Relaxed point defects in ZnGaBr3 (P21/c)

Each is one defect in a periodic cell, named by the atoms that it adds and removes. Nearby atoms may have rearranged, and its site needn't be the most stable one. Unless it was free, the lattice is the bulk crystal's, which may come from another functional.

One Ga vacancy (Br36Ga11Zn12, net moment 1 μB), relaxed in r2SCAN:
59
Lattice="0 11.3366 0 -9.9625 0 7.3294 3.8018 0 14.4815" pbc="T T T"
Br -0.633 3.104 1.344
Br -0.514 8.883 2.319
Br -3.036 5.841 3.096
Zn 0.394 3.236 3.556
Zn -2.395 8.099 3.642
Br -5.703 1.899 4.262
Br -1.512 2.819 5.007
Ga -6.354 10.434 5.278
Ga -4.537 4.868 5.553
Br -1.586 8.099 5.942
Br -4.085 11.109 6.802
Br -5.38 7.457 6.93
Zn -8.729 2.405 7.324
Zn -0.638 2.502 7.273
Zn -3.471 8.857 7.317
Br -0.066 0.208 7.716
Br 1.302 3.803 7.696
Br -7.928 0.216 7.793
Br -6.803 3.877 7.913
Br -2.574 3.144 8.621
Ga 0.639 6.51 8.738
Ga 2.252 1.081 9.146
Ga -7.049 6.025 9.298
Ga -5.728 0.716 9.523
Br -2.563 8.767 9.577
Br -6.431 9.255 10.371
Br 1.622 9.531 10.371
Br -4.973 5.716 10.59
Zn -1.726 3.26 10.904
Br -8.818 5.58 11.03
Zn -4.434 8.097 10.972
Br -7.79 1.782 11.404
Br 0.213 1.932 11.372
Br -1.123 5.52 11.425
Br -3.603 2.468 12.244
Ga -0.415 10.434 12.428
Ga -8.444 10.232 12.717
Ga 1.176 4.782 12.851
Br -3.582 8.261 13.217
Br 0.56 7.604 13.98
Br -6.118 11.193 14.028
Br 1.804 11.222 14.003
Br -7.377 7.582 14.063
Zn -2.773 2.384 14.523
Zn 2.46 8.97 14.51
Zn -5.503 8.943 14.606
Br -2.109 0.142 15.057
Br -0.876 3.758 15.052
Br -4.65 3.137 15.891
Ga -1.544 6.579 16.042
Ga 0.144 0.897 16.527
Br -4.589 8.811 16.852
Br -0.525 9.42 17.639
Br -7.131 5.856 17.725
Zn -3.753 3.288 18.131
Zn -6.491 8.114 18.232
Br -3.078 5.544 18.616
Br -5.673 2.641 19.526
Br -5.608 8.22 20.502
